Relaxed structures: amorphous SiO2/HfO2 with an oxide layer of 75% Mo and 25% Sm

Each slab has the added oxide between SiO2 below and HfO2 above. Learned potentials melted, quenched and relaxed it. DFT then relaxed only its middle, for up to 12 steps.

A slab (Hf24Mo6O117Si24Sm2), relaxed in r2SCAN:
173
Lattice="10.5 0 0 0 10.5 0 0 0 31" pbc="T T F"
O 2.502 4.258 5.354
O 5.231 5.897 5.576
O 10.445 3.09 5.773
Si 3.899 4.96 6.004
O 7.493 2.953 6.198
O 7.966 6.501 6.233
O 4.702 3.563 6.332
Si 1.437 3.488 6.367
Si 9.06 3.06 6.713
Si 6.396 6.218 6.72
O 0.376 6.528 6.746
O 2.119 2.193 7.032
O 3.147 6.063 6.977
Si 6.14 3.351 7.081
Si 9.309 6.097 7.116
O 9.16 4.525 7.358
O 5.918 7.503 7.576
O 9.197 1.808 7.746
O 1.319 4.409 7.727
O 6.425 4.864 7.658
Si 1.668 5.991 7.667
O 5.834 2.175 8.15
O 5.696 10.062 8.315
O 3.481 0.656 8.396
Si 2.323 1.757 8.584
O 9.209 6.753 8.564
Si 6.169 8.598 8.736
Si 5.029 0.92 8.815
O 7.749 8.847 8.927
O 0.892 1.212 9.105
O 1.892 6.64 9.146
Si 9.854 1.72 9.229
O 3.047 2.772 9.703
Si 8.683 7.79 9.718
O 9.916 3.213 9.857
O 5.449 8.164 10.119
O 9.042 0.78 10.251
O 5.038 1.111 10.397
O 9.885 8.598 10.411
Si 1.512 6.325 10.701
O 0.044 5.587 10.811
Si 4.085 2.318 10.919
O 7.695 7.138 10.884
Si 9.6 4.263 11.033
O 7.961 4.417 11.089
O 5.141 3.494 11.365
Si 6.161 7.441 11.382
O 1.576 7.777 11.373
O 2.67 5.53 11.547
O 1.146 10.372 11.549
O 7.181 2.013 11.59
Si 0.436 8.889 11.619
Si 8.308 0.901 11.684
Si 6.746 3.545 11.841
O 5.242 6.161 11.771
O 3.172 1.585 12.031
O 7.737 9.969 12.101
O 10.157 3.668 12.445
Si 3.833 6.037 12.571
Si 2.047 0.627 12.671
O 6.058 8.301 12.758
O 9.243 1.272 12.948
O 10.37 8.691 13.084
O 3.462 7.43 13.322
Si 10.255 2.408 13.445
O 6.849 3.95 13.382
Si 7.117 9.31 13.441
O 1.183 1.678 13.568
O 2.607 9.951 13.656
O 4.027 4.968 13.789
O 6.326 0.055 14.317
O 4.046 2.197 14.4
Si 2.966 8.539 14.366
O 7.982 8.601 14.543
O 1.651 4.335 14.642
O 9.798 2.962 14.913
Mo 3.978 3.702 15.141
Sm 10.063 8.493 15.183
Sm 7.681 4.113 15.313
O 9.734 5.523 15.315
O 4.251 9.029 15.331
O 1.894 7.955 15.426
O 10.088 0.258 15.788
Mo 0.545 4.504 15.935
Mo 5.428 10.255 15.894
O 5.51 3.843 15.96
O 7.133 6.089 16.512
O 8.003 2.078 16.582
O 4.147 6.817 16.614
O 2.954 3.479 16.668
O 4.626 1.069 16.786
Mo 9.645 1.547 16.878
O 1.32 5.775 17.006
O 6.413 9.51 17.04
O 0.354 2.98 17.096
Mo 2.696 7.072 17.434
O 9.273 7.84 17.364
Mo 8.296 6.439 17.765
O 9.272 4.964 17.918
O 2.452 8.718 18.002
Hf 3.339 2.078 18.143
O 9.556 0.718 18.43
O 1.891 0.892 18.421
O 3.06 6.249 19.011
O 7.722 6.446 19.47
O 4.314 1.088 19.632
O 3.331 3.46 19.63
O 7.629 3.678 19.915
O 0.357 6.206 19.946
O 0.337 9.15 19.945
Hf 2.2 9.995 19.882
O 7.298 0.912 20.001
O 0.387 3.627 20.006
O 7.3 8.912 19.991
O 3.989 8.983 20.046
Hf 1.988 4.95 20.244
Hf 8.953 10.124 20.156
Hf 9.174 4.844 20.267
Hf 5.685 10.229 20.405
O 2.073 1.114 21.184
O 5.555 6.467 21.29
O 9.406 1.113 21.371
Hf 3.986 2.401 21.401
Hf 7.319 2.442 21.382
Hf 7.278 7.441 21.434
Hf 0.353 7.626 21.428
Hf 0.475 2.308 21.531
Hf 3.944 7.553 21.51
O 2.271 6.368 21.624
O 9.014 6.346 21.67
O 5.54 1.085 21.837
O 2.082 8.896 21.841
O 5.576 3.575 21.861
O 2.192 3.661 21.935
O 9.132 8.897 21.87
O 9.163 3.622 21.959
O 5.663 8.907 21.989
O 0.382 2.498 23.568
O 3.879 2.498 23.569
O 7.381 2.501 23.567
O 0.383 7.749 23.57
O 3.88 7.749 23.571
O 7.384 7.75 23.57
O 0.387 5.026 23.765
O 3.886 5.025 23.765
O 7.386 5.027 23.762
O 0.385 10.274 23.764
O 3.885 10.274 23.765
O 7.385 10.276 23.762
Hf 2.135 3.91 24.054
Hf 5.636 3.912 24.052
Hf 9.136 3.912 24.052
Hf 2.135 9.161 24.056
Hf 5.635 9.162 24.054
Hf 9.135 9.162 24.055
Hf 0.386 1.247 25.152
Hf 3.886 1.247 25.153
Hf 7.386 1.248 25.151
Hf 0.388 6.497 25.155
Hf 3.888 6.495 25.155
Hf 7.387 6.496 25.154
O 2.132 2.54 25.527
O 5.633 2.541 25.523
O 9.133 2.541 25.524
O 2.132 7.79 25.53
O 5.633 7.791 25.526
O 9.135 7.791 25.528
O 2.136 0.099 25.579
O 5.637 0.1 25.577
O 9.135 0.1 25.578
O 2.138 5.348 25.579
O 5.638 5.35 25.578
O 9.137 5.35 25.578

A slab (Hf24Mo6O117Si24Sm2), relaxed in r2SCAN:
173
Lattice="10.5 0 0 0 10.5 0 0 0 30" pbc="T T F"
O 4.016 4.548 5.08
O 1.372 5.433 5.199
O 9.2 5.596 5.152
O 5.059 8.904 5.161
O 6.581 5.103 5.286
O 3.246 7.139 5.26
O 7.426 7.683 5.325
O 5.934 2.507 5.444
O 7.062 10.428 5.398
O 8.515 2.015 5.547
O 2.529 9.743 5.538
O 0.161 3.307 5.72
Si 2.9 5.617 5.667
Si 7.759 6.128 5.734
O 0.315 0.647 5.85
Si 5.436 4.038 5.751
Si 3.629 8.592 5.831
Si 6.535 8.962 5.827
Si 0.003 4.905 5.873
Si 7.073 1.446 5.978
Si 9.963 1.967 6.25
Si 1.467 10.311 6.623
O 2.956 5.472 7.293
O 7.894 6.068 7.345
O 0.84 8.974 7.341
O 5.168 4.098 7.367
O 10.377 5.223 7.472
O 3.792 8.636 7.467
O 6.391 8.9 7.466
O 7.075 1.338 7.596
O 2.117 0.875 7.697
O 5.305 6.587 7.826
O 9.82 1.981 7.87
Si 4.356 5.309 8.091
O 4.625 1.343 8.175
Si 5.158 8.145 8.209
Si 9.157 5.873 8.325
Si 0.031 8.684 8.721
Si 3.176 1.248 8.845
Si 6.097 1.64 8.836
O 9.65 7.336 8.802
O 9.549 9.969 8.857
Si 9.736 1.042 9.184
O 6.487 3.104 9.442
O 8.683 4.838 9.479
O 4.087 5.256 9.691
O 3.064 2.595 9.831
O 4.979 8.4 9.767
O 1.122 8.577 9.895
O 6.109 0.569 10.05
O 0.531 1.214 10.149
O 3.185 0.277 10.181
O 8.532 1.46 10.155
Si 7.438 4.152 10.27
O 6.473 5.348 10.735
Si 4.907 5.466 11.082
Si 3.228 1.626 11.165
Si 4.541 8.395 11.328
Si 1.437 8.632 11.468
Si 5.852 0.521 11.643
O 7.972 3.429 11.614
Si 8.385 1.884 11.725
O 3.009 8.672 11.709
Si 0.612 0.995 11.77
O 4.771 6.883 11.831
O 4.625 1.576 11.991
O 5.45 9.517 12.061
O 0.694 9.919 12.109
O 1.992 1.748 12.192
O 4.386 4.376 12.182
O 0.843 7.301 12.185
O 7.203 0.999 12.39
O 9.8 1.626 12.469
O 9.582 5.181 12.979
Mo 0.471 6.004 13.473
O 1.696 4.847 13.626
Mo 4.632 3.944 13.999
O 6.165 3.306 14.159
O 1.925 0.55 14.809
O 3.477 2.825 14.905
O 4.596 5.33 15.039
O 2.367 8.461 15.001
O 0.151 6.79 15.142
O 7.354 6.786 15.155
O 0.333 2.7 15.484
Mo 1.959 1.971 15.701
Mo 1.111 8.119 16.078
O 7.134 9.337 16.327
O 0.093 9.547 16.263
Mo 7.203 7.588 16.631
O 1.767 4.218 16.956
O 9.503 4.963 16.952
Mo 0.021 3.678 17.285
O 2.059 1.6 17.421
Sm 4.088 4.787 17.397
O 5.689 6.991 17.492
O 8.805 7.604 17.514
O 9.411 2.196 17.58
O 1.895 7.575 17.579
O 5.399 3.114 17.654
Sm 8.823 10.151 17.693
O 7.41 0.993 19.163
O 0.261 3.71 19.21
O 10.254 9.119 19.232
O 3.543 3.602 19.341
O 3.821 6.178 19.259
O 7.286 8.837 19.311
O 3.887 1.064 19.382
Hf 5.633 2.294 19.422
O 0.294 1.164 19.537
O 7.4 3.524 19.526
O 7.316 6.303 19.481
O 0.321 6.458 19.499
O 3.842 8.703 19.492
Hf 2.144 2.07 19.705
Hf 2.151 7.407 19.698
Hf 5.564 7.437 19.68
Hf 9.025 7.434 19.736
Hf 9.012 2.243 19.767
Hf 3.794 4.797 20.945
Hf 0.242 10.138 20.936
Hf 3.913 10.145 20.9
Hf 7.279 10.112 20.916
Hf 0.309 4.934 20.957
Hf 7.287 4.897 20.953
O 2.119 0.654 21.149
O 5.636 0.737 21.088
O 5.487 5.99 21.142
O 8.975 0.751 21.192
O 2.116 5.964 21.169
O 9.062 5.963 21.227
O 1.967 3.389 21.34
O 5.467 3.443 21.252
O 1.85 8.65 21.258
O 9.18 3.469 21.383
O 5.612 8.68 21.365
O 9.016 8.667 21.399
O 0.285 4.562 23.031
O 3.785 4.562 23.033
O 7.287 4.563 23.032
O 0.283 9.813 23.047
O 3.784 9.814 23.044
O 7.287 9.813 23.042
O 0.283 2.034 23.233
O 3.785 2.033 23.231
O 7.282 2.034 23.232
O 0.285 7.287 23.237
O 3.785 7.288 23.236
O 7.284 7.286 23.236
Hf 2.035 3.148 23.514
Hf 5.534 3.147 23.516
Hf 9.033 3.149 23.514
Hf 2.035 8.401 23.529
Hf 5.535 8.399 23.526
Hf 9.034 8.4 23.527
Hf 0.283 0.566 24.628
Hf 3.784 0.564 24.626
Hf 7.284 0.562 24.625
Hf 0.284 5.808 24.619
Hf 3.784 5.809 24.619
Hf 7.284 5.809 24.619
O 2.034 1.71 25.043
O 5.532 1.707 25.047
O 9.032 1.709 25.044
O 2.034 4.513 24.989
O 5.535 4.513 24.989
O 9.037 4.514 24.989
O 2.034 6.954 25.048
O 5.533 6.953 25.049
O 9.032 6.954 25.047
O 2.035 9.768 25.004
O 5.538 9.765 25
O 9.032 9.767 25.003

A slab (Hf24Mo6O117Si24Sm2), relaxed in r2SCAN:
173
Lattice="10.5 0 0 0 10.5 0 0 0 31" pbc="T T F"
O 4.233 2.712 5.441
O 6.726 3.791 5.371
O 1.91 1.123 5.83
O 9.252 4.657 5.867
O 4.84 5.424 6.035
Si 5.255 3.833 6.056
O 0.233 6.815 6.184
O 0.331 9.541 6.206
Si 3.357 1.663 6.357
Si 7.985 3.82 6.399
O 4.16 0.255 6.585
O 8.288 2.269 6.718
O 8.543 8.26 6.66
Si 10.364 5.351 6.822
Si 10.164 8.204 6.819
Si 1.011 0.326 6.932
O 1.026 4.237 6.965
O 6.202 9.382 7.059
O 4.175 7.852 7.191
Si 4.406 6.244 7.401
Si 4.647 9.438 7.438
O 10.489 1.35 7.637
O 2.946 2.609 7.638
O 5.408 3.419 7.653
Si 7.622 9.087 7.713
O 7.623 4.59 7.789
O 3.037 5.492 7.791
Si 8.918 1.454 7.956
Si 2.288 4.052 7.966
O 8.337 10.475 8.049
O 1.908 10.267 8.156
O 9.9 5.67 8.355
O 10.433 8.205 8.433
Si 6.268 4.406 8.642
O 5.475 5.844 8.609
O 4.267 9.809 8.979
O 7.386 8.302 9.098
O 8.599 2.178 9.353
Si 10.288 6.881 9.361
O 1.795 3.929 9.511
Si 2.797 10.213 9.471
O 6.521 3.665 10.042
O 3.01 1.099 10.281
O 1.054 6.311 10.274
O 9.236 7.327 10.526
O 2.272 9.082 10.478
Si 7.841 2.886 10.618
Si 7.807 8.141 10.636
Si 1.615 4.868 10.809
O 7.898 9.699 11.167
O 5.374 0.356 11.284
O 8.618 4.069 11.433
Si 3.909 0.981 11.633
O 3.011 4.852 11.63
O 6.792 7.364 11.555
O 7.517 1.741 11.704
Si 6.89 0.251 11.856
O 0.594 4.265 11.942
Si 2.492 8.999 12.09
O 4.056 2.429 12.272
Si 9.648 4.593 12.548
O 3.377 7.794 12.576
O 0.91 8.884 12.568
O 3.111 10.437 12.593
Si 3.907 3.972 12.684
O 5.267 4.729 12.891
O 9.584 6.161 13.044
Sm 5.323 6.927 13.079
O 6.729 10.299 13.395
Mo 0.023 7.73 13.679
O 9.267 3.941 14.059
O 3.132 3.836 14.182
O 9.376 8.663 14.509
O 7.195 6.022 14.627
O 1.192 7.147 14.739
Si 6.279 9.825 14.849
O 5.834 8.289 15.008
O 4.868 0.219 15.184
Mo 8.541 5.176 15.299
O 4.347 5.829 15.255
O 1.231 9.833 15.742
Mo 3.66 4.298 15.895
O 7.364 10.362 15.91
O 5.096 2.903 15.967
O 9.497 6.554 16.081
Mo 4.501 1.25 16.622
O 7.74 4.507 16.637
O 2.909 2.362 16.665
O 2.127 4.668 16.651
Sm 5.851 6.647 16.728
Si 9.186 7.593 17.347
O 7.609 7.944 17.346
Mo 1.476 9.911 17.398
O 3.232 0.008 17.456
O 9.708 9.139 17.645
O 4.63 4.919 17.669
O 5.744 0.891 17.768
Hf 7.671 10.089 17.807
O 0.71 1.117 17.959
Hf 1.427 3.05 17.971
O 10.389 4.252 18.015
O 1.515 8.254 18.041
O 4.834 8.171 18.2
O 8.627 1.004 18.649
O 9.618 6.758 18.64
O 2.904 3.442 19.295
O 6.434 6.492 19.623
O 6.649 9.47 19.588
Hf 4.63 4.529 19.669
O 5.931 3.115 19.762
O 1.317 6.261 19.824
O 1.218 9.98 19.805
Hf 10.142 0.925 19.949
Hf 10.206 4.95 19.857
Hf 0.195 8.073 19.914
Mo 5.275 8.055 19.874
O 0.537 2.838 19.98
O 4.095 6.574 20.335
O 9.304 9.502 20.564
O 8.454 4.371 20.659
O 4.087 9.052 20.776
O 9.423 6.758 21.04
O 3.388 1.29 21.155
O 8.62 1.403 21.237
Hf 2.206 2.861 21.289
Hf 7.146 2.864 21.271
Hf 7.555 6.207 21.344
Hf 2.404 6.169 21.447
Hf 2.42 10.137 21.407
Hf 7.523 10.086 21.378
O 3.515 4.433 21.492
O 1.375 8.106 21.717
O 6.516 8.098 21.739
O 0.939 4.665 21.803
O 0.917 1.08 21.858
O 6.218 1.066 21.862
O 6.248 4.681 21.89
O 2.192 2.879 23.484
O 7.442 2.881 23.483
O 2.189 6.369 23.485
O 7.441 6.372 23.485
O 2.188 9.87 23.481
O 7.438 9.875 23.479
O 4.914 2.872 23.683
O 10.163 2.873 23.677
O 4.912 6.369 23.684
O 10.162 6.372 23.681
O 4.91 9.867 23.677
O 10.161 9.873 23.672
Hf 0.775 1.123 23.963
Hf 6.023 1.119 23.965
Hf 0.778 4.622 23.967
Hf 6.029 4.621 23.971
Hf 0.775 8.122 23.964
Hf 6.024 8.119 23.967
Hf 3.44 2.869 25.071
Hf 8.69 2.871 25.067
Hf 3.438 6.367 25.072
Hf 8.69 6.372 25.07
Hf 3.437 9.866 25.068
Hf 8.689 9.871 25.063
O 2.142 1.123 25.437
O 7.393 1.125 25.436
O 2.145 4.622 25.445
O 7.396 4.625 25.446
O 2.141 8.119 25.44
O 7.394 8.126 25.438
O 4.582 1.114 25.49
O 9.834 1.119 25.488
O 4.588 4.617 25.497
O 9.837 4.62 25.491
O 4.583 8.119 25.495
O 9.834 8.125 25.489

A slab (Hf24Mo6O117Si24Sm2), relaxed in r2SCAN:
173
Lattice="10.5 0 0 0 10.5 0 0 0 31" pbc="T T F"
O 2.177 1.953 5.201
O 4.917 3.121 5.463
O 10.025 1.533 5.619
O 7.594 2.522 5.715
O 1.139 9.95 5.721
O 7.888 10.375 5.848
Si 1.027 1.058 5.979
Si 3.613 2.255 5.974
O 4.228 0.771 6.148
O 7.317 7.693 6.245
Si 8.544 1.323 6.264
Si 6.32 3.353 6.3
O 6.665 4.953 6.308
O 0.892 7.412 6.46
O 9.104 5.886 6.581
O 3.289 8.769 6.599
O 0.946 4.78 6.802
Si 1.653 8.799 6.768
Si 7.343 9.203 6.848
Si 7.544 6.204 6.888
Si 0.102 6.146 7.11
Si 4.272 9.977 7.118
O 5.803 9.532 7.24
O 3.107 3.1 7.274
O 1.308 1.248 7.585
O 6.145 2.661 7.779
Si 2.081 4.221 7.809
O 8.712 1.345 7.908
O 8.376 9.32 8.128
O 3.034 5.487 8.165
O 1.35 9.315 8.31
O 3.615 0.023 8.503
O 7.179 6.339 8.467
Si 2.012 0.276 8.696
O 10.498 6.438 8.689
Si 8.544 0.18 9.032
O 5.233 4.439 9.084
O 1.459 3.687 9.204
Si 5.78 2.961 9.33
Si 4.086 5.486 9.401
O 4.876 6.875 9.673
O 7.18 0.33 9.871
O 9.117 4.714 9.929
Si 6.502 6.837 9.899
O 1.658 0.895 10.097
O 9.732 10.437 10.085
O 4.776 2.028 10.232
O 7.123 3.091 10.204
Si 10.116 5.951 10.188
O 6.86 8.303 10.572
Si 1.866 4.239 10.682
O 3.353 4.834 10.675
Si 7.86 4.351 10.869
O 0.915 5.48 11.007
O 6.914 5.682 10.976
Si 6.882 9.836 11.126
O 9.446 6.955 11.285
Si 1.688 1.441 11.602
Si 4.655 1.297 11.705
O 1.694 3.046 11.735
Si 9.812 10.279 11.691
O 5.502 10.393 11.725
O 3.122 0.9 12.108
O 8.201 10.168 12.161
O 0.265 0.97 12.268
O 8.452 3.841 12.267
O 0.029 8.99 12.31
Si 9.888 7.552 12.761
O 5.175 2.261 12.897
O 3.287 5.947 12.91
O 0.605 6.717 13.478
Si 8.014 3.547 13.792
O 8.726 7.782 13.834
O 7.421 2.04 14.04
Mo 2.362 6.667 14.104
O 6.234 8.959 14.102
O 2.807 8.415 14.243
O 7.071 4.7 14.319
O 9.499 3.582 14.595
O 4.219 0.562 14.72
Mo 5.398 1.892 14.791
Sm 7.947 10.173 14.782
Sm 7.081 6.736 15.124
O 4.725 6.823 15.199
Hf 4.579 8.934 15.169
O 2.408 5.611 15.536
O 4.685 3.3 15.584
O 9.643 1.063 15.838
O 6.4 1.016 15.971
Mo 9.819 2.746 16.192
Hf 4.326 5.292 16.513
O 6.193 8.586 16.627
O 8.828 6.386 16.739
O 8.899 9.115 16.679
O 0.983 3.049 16.768
O 3.596 9.133 16.988
O 6.26 5.188 17.096
O 8.524 3.286 17.22
O 0.796 7.66 17.329
Mo 9.52 7.75 17.563
O 3.29 4.322 17.933
O 4.078 6.758 18.031
Hf 5.175 8.553 18.283
Hf 2.129 8.83 18.429
Hf 2.045 2.874 18.599
Hf 6.973 4.178 18.698
O 3.435 1.577 18.92
O 0.762 10.113 18.869
O 7.186 2.136 19.234
O 0.188 2.293 19.22
O 9.007 7.682 19.295
O 6.402 10.082 19.398
O 3.817 9.497 19.453
O 8.617 4.768 19.604
O 5.343 4.576 19.712
Hf 3.543 5.549 19.667
O 2.162 7.33 19.83
O 1.706 4.426 19.902
O 5.661 7.342 19.909
Mo 7.197 0.798 20.386
Hf 10.184 3.906 20.47
O 8.775 10.413 20.453
Hf 0.243 0.624 20.589
Hf 3.589 0.638 20.659
O 1.936 1.916 21.024
O 9.096 2.27 21.101
O 5.491 1.405 21.151
O 1.981 9.939 21.169
Hf 9.041 7.317 21.369
O 10.258 5.719 21.596
O 3.642 6.071 21.676
Mo 5.774 7.666 21.66
Hf 2.106 8.021 21.693
O 0.101 8.38 21.729
O 7.107 6.169 21.774
O 7.171 8.712 21.775
O 4.262 8.631 21.89
O 3.724 3.424 22.605
O 7.167 3.444 22.635
O 0.229 3.472 22.552
O 0.16 0.892 22.805
O 3.642 0.923 22.844
O 7.318 0.91 22.764
Hf 1.985 2.425 23.047
Hf 5.454 2.429 23.055
Hf 8.897 2.429 23.105
O 8.937 6.849 23.435
O 1.922 6.853 23.436
O 5.424 6.852 23.431
Hf 0.194 5.316 23.635
Hf 3.694 5.319 23.633
Hf 7.199 5.316 23.633
O 1.943 4.33 24.132
O 5.444 4.333 24.13
O 8.943 4.326 24.14
O 1.927 9.424 24.113
O 5.433 9.425 24.101
O 8.927 9.419 24.116
Hf 0.173 0.022 24.66
Hf 3.675 0.024 24.65
Hf 7.176 0.024 24.662
O 1.933 1.36 24.815
O 5.432 1.36 24.817
O 8.934 1.356 24.833
Hf 1.93 7.755 25.242
Hf 5.431 7.761 25.237
Hf 8.933 7.752 25.243
O 0.184 6.501 25.38
O 3.684 6.505 25.374
O 7.184 6.507 25.371
O 0.179 8.942 25.962
O 3.686 8.947 25.953
O 7.173 8.945 25.962

A slab (Hf24Mo6O117Si24Sm2), relaxed in r2SCAN:
173
Lattice="10.5 0 0 0 10.5 0 0 0 30" pbc="T T F"
O 4.544 0.043 5.15
O 7.251 0.693 5.066
O 0.292 7.362 5.097
O 1.915 9.595 5.222
O 9.718 9.804 5.182
O 3.735 7.748 5.291
O 5.562 2.706 5.54
O 0.119 4.393 5.514
Si 5.759 1.071 5.703
Si 0.486 8.895 5.666
Si 3.477 9.357 5.672
Si 8.717 0.44 5.798
O 9.642 1.796 5.796
O 4.323 5.068 5.796
Si 0.344 5.976 5.993
Si 3.5 6.407 6.253
Si 5.507 4.121 6.412
Si 10.071 3.192 6.509
O 6.832 5.11 6.543
O 1.92 6.02 6.471
O 9.479 6.137 6.923
O 5.866 0.78 7.299
O 8.721 3.647 7.274
O 0.529 8.757 7.301
O 3.595 9.379 7.3
O 8.28 10.356 7.269
Si 8.234 5.179 7.41
O 0.654 3.058 7.725
O 4.152 6.838 7.68
O 6.113 8.684 7.686
O 5.189 3.599 7.92
Si 6.819 10.139 7.953
Si 4.563 8.34 8.104
O 0.574 0.648 8.296
Si 0.458 9.596 8.673
O 7.999 5.62 8.935
Si 0.475 2.105 8.958
O 6.939 2.503 9.459
O 9.526 2.472 9.505
Si 5.48 3.184 9.46
O 9.562 9.602 9.549
O 7.038 10.192 9.553
O 4.564 8.218 9.728
O 1.602 9.096 9.709
O 1.54 2.396 10.11
O 4.428 2.205 10.252
Si 8.236 2.644 10.415
O 5.593 4.481 10.426
Si 7.934 5.732 10.546
Si 8.364 10.222 10.497
O 6.697 6.795 10.755
Si 5.242 7.475 11.017
O 8.158 4.157 11.075
O 8.312 1.206 11.228
O 9.141 6.569 11.266
Si 1.452 9.401 11.304
O 0.743 0.344 11.5
Si 1.193 1.909 11.617
O 4.365 6.257 11.698
O 8.38 9.144 11.707
Si 4.138 2.095 11.869
Si 5.23 4.882 11.98
O 0.468 8.3 11.962
O 2.903 9.418 11.965
Si 9.405 7.945 12.069
O 5.408 8.676 12.094
O 4.823 0.737 12.446
O 2.621 1.963 12.365
O 0.11 2.722 12.447
O 4.597 3.496 12.543
Si 4.311 9.699 12.703
O 6.324 5.219 13.123
O 9.113 7.783 13.69
O 4.1 9.358 14.261
O 1.568 4.853 14.406
Sm 0.109 2.541 14.539
O 1.158 0.418 14.694
O 8.814 1.051 14.679
Sm 6.243 5.055 15.247
O 6.558 7.603 15.193
Mo 8.333 7.716 15.345
O 4.157 4.223 15.413
O 6.715 2.738 15.494
O 6.322 10.342 15.501
O 1.125 8.257 15.617
Mo 7.461 1.181 15.783
Mo 2.45 4.441 15.778
O 8.648 6.125 15.972
Hf 4.919 8.832 15.998
O 1.818 2.869 16.081
Mo 1.457 9.858 16.087
O 9.594 3.735 16.356
O 4.374 6.968 16.461
O 8.665 8.935 16.55
O 3.237 9.95 16.776
O 1.998 5.602 17.052
O 8.157 1.053 17.444
O 0.316 10.204 17.394
O 7.074 4.636 17.504
Mo 8.789 4.429 17.777
O 5.485 9.17 17.976
Hf 3.495 6.436 18.209
O 3.821 4.277 18.368
O 9.404 5.834 18.704
Hf 9.064 10.137 18.737
O 2.898 8.278 18.768
O 2.66 1.464 18.876
Hf 3.761 10.208 18.854
O 5.02 1.447 19.013
O 8.941 3.122 19.011
O 8.505 8.242 19.331
O 5.298 6.624 19.391
Mo 3.853 3.01 19.586
Hf 6.43 8.575 19.721
O 1.967 6.191 19.762
O 10.402 0.325 19.903
O 7.349 10.464 19.868
O 1.923 3.298 20.092
O 5.603 3.473 20.115
O 5.007 9.728 20.499
O 2.455 10.014 20.515
Hf 1.545 1.284 20.656
Hf 8.985 6.63 20.683
Hf 2.067 8.079 20.676
Hf 5.828 1.119 20.831
O 7.622 4.978 20.866
Hf 8.902 3.368 20.971
Hf 5.612 5.488 21.017
O 3.781 4.587 21.091
O 10.226 4.961 21.089
Hf 1.765 4.931 21.224
O 3.755 1.921 21.335
O 7.061 7.396 21.352
O 0.177 7.61 21.383
O 7.345 2.219 21.506
O 0.083 2.388 21.532
O 3.639 7.382 21.522
O 1.924 0.889 23.072
O 5.421 0.885 23.074
O 8.92 0.888 23.071
O 1.923 6.138 23.075
O 5.422 6.136 23.073
O 8.92 6.139 23.076
O 1.923 3.415 23.268
O 5.421 3.412 23.268
O 8.921 3.414 23.267
O 1.921 8.663 23.266
O 5.421 8.661 23.268
O 8.921 8.663 23.267
Hf 0.171 2.301 23.555
Hf 3.671 2.298 23.559
Hf 7.171 2.298 23.558
Hf 0.17 7.549 23.559
Hf 3.67 7.547 23.556
Hf 7.17 7.547 23.559
Hf 1.923 4.883 24.659
Hf 5.422 4.882 24.657
Hf 8.922 4.883 24.658
Hf 1.922 10.134 24.655
Hf 5.422 10.131 24.657
Hf 8.922 10.134 24.654
O 0.171 0.927 25.024
O 3.671 0.924 25.031
O 7.172 0.924 25.03
O 0.171 6.177 25.031
O 3.672 6.175 25.029
O 7.169 6.174 25.031
O 0.171 3.735 25.083
O 3.672 3.733 25.085
O 7.172 3.733 25.084
O 0.171 8.986 25.082
O 3.671 8.983 25.081
O 7.172 8.983 25.084
